Relaxed surfaces of YCu6Au4Pd2 (Immm)

Miller indices refer to the conventional cell with roughly a = 5.1 Å, b = 8.7 Å, c = 8.8 Å. A slab's termination, or an adsorbate's site, needn't be the most stable one. Unless it was free, the lattice is the bulk crystal's, which may come from another functional.

A (001) slab with O added as an adsorbate (Au8Cu12OPd4Y2), relaxed in RPBE with the first 13 atoms held:
27
Lattice="5.177 0 0 0 8.8698 0 0 0 22.9495" pbc="T T F"
Au 0 0 6.546
Cu 1.282 2.195 7.242
Cu 3.895 2.195 7.242
Cu 0 4.435 7.201
Cu 1.282 6.675 7.242
Cu 3.895 6.675 7.242
Cu 2.588 0 7.38
Au 2.588 4.435 7.734
Y 0 0 9.504
Pd 2.588 1.617 9.504
Au 0 3.003 9.504
Au 0 5.867 9.504
Pd 2.588 7.253 9.504
Au 2.574 4.435 10.872
Cu 2.563 0 11.608
Cu 1.277 2.191 11.746
Cu 3.893 2.203 11.741
Cu 1.277 6.679 11.746
Cu 3.893 6.667 11.741
Cu 5.168 4.435 11.892
Au 5.163 0 12.875
Au 2.637 1.412 13.954
Pd 5.174 2.681 14.005
Y 2.577 4.435 14.032
Pd 5.174 6.189 14.005
Au 2.637 7.457 13.954
O 0.784 4.435 15.031

A (001) slab with O added as an adsorbate (Au8Cu12OPd4Y2), relaxed in RPBE with the first 13 atoms held:
27
Lattice="5.177 0 0 0 8.8698 0 0 0 22.9495" pbc="T T F"
Au 0 0 6.546
Cu 1.282 2.195 7.242
Cu 3.895 2.195 7.242
Cu 0 4.435 7.201
Cu 1.282 6.675 7.242
Cu 3.895 6.675 7.242
Cu 2.588 0 7.38
Au 2.588 4.435 7.734
Y 0 0 9.504
Pd 2.588 1.617 9.504
Au 0 3.003 9.504
Au 0 5.867 9.504
Pd 2.588 7.253 9.504
Au 2.565 4.436 10.793
Cu 2.586 8.868 11.641
Cu 1.286 2.19 11.743
Cu 3.882 2.211 11.74
Cu 1.26 6.679 11.749
Cu 3.877 6.634 11.75
Cu 5.173 4.425 11.885
Au 5.152 8.866 12.858
Pd 0.016 2.744 13.949
Y 2.634 4.46 13.939
Au 2.677 7.503 13.948
Au 2.599 1.447 13.985
Pd 5.158 6.034 13.992
O 1.755 5.808 15.191

A (001) slab with CO added as an adsorbate (Au8CCu12OPd4Y2), relaxed in RPBE with the first 13 atoms held:
28
Lattice="5.177 0 0 0 8.8698 0 0 0 22.9495" pbc="T T F"
Au 0 0 6.546
Cu 1.282 2.195 7.242
Cu 3.895 2.195 7.242
Cu 0 4.435 7.201
Cu 1.282 6.675 7.242
Cu 3.895 6.675 7.242
Cu 2.588 0 7.38
Au 2.588 4.435 7.734
Y 0 0 9.504
Pd 2.588 1.617 9.504
Au 0 3.003 9.504
Au 0 5.867 9.504
Pd 2.588 7.253 9.504
Au 2.588 4.428 10.724
Cu 2.588 0.009 11.639
Cu 1.269 2.221 11.787
Cu 3.908 2.221 11.786
Cu 1.287 6.669 11.753
Cu 3.889 6.669 11.753
Cu 0 4.428 11.865
Au 0 8.862 12.846
Y 2.588 4.452 13.673
Au 2.588 1.438 13.985
Pd 0 6.044 13.959
Au 2.588 7.404 14.02
Pd 0 2.911 14.146
C 0 3.136 16.054
O 0 3.269 17.204

A (001) slab with CO added as an adsorbate (Au8CCu12OPd4Y2), relaxed in RPBE with the first 13 atoms held:
28
Lattice="5.177 0 0 0 8.8698 0 0 0 22.9495" pbc="T T F"
Au 0 0 6.546
Cu 1.282 2.195 7.242
Cu 3.895 2.195 7.242
Cu 0 4.435 7.201
Cu 1.282 6.675 7.242
Cu 3.895 6.675 7.242
Cu 2.588 0 7.38
Au 2.588 4.435 7.734
Y 0 0 9.504
Pd 2.588 1.617 9.504
Au 0 3.003 9.504
Au 0 5.867 9.504
Pd 2.588 7.253 9.504
Au 2.59 4.435 10.708
Cu 2.59 0 11.638
Cu 1.277 2.198 11.774
Cu 3.904 2.197 11.773
Cu 0.002 4.435 11.81
Cu 1.277 6.672 11.774
Cu 3.904 6.672 11.773
Au 0.002 0 12.856
Y 2.592 4.435 13.612
Au 2.592 1.473 14.012
Au 2.592 7.397 14.012
Pd 0.003 2.954 14.096
Pd 0.003 5.916 14.096
C 0.014 4.435 15.516
O 0.024 4.435 16.695
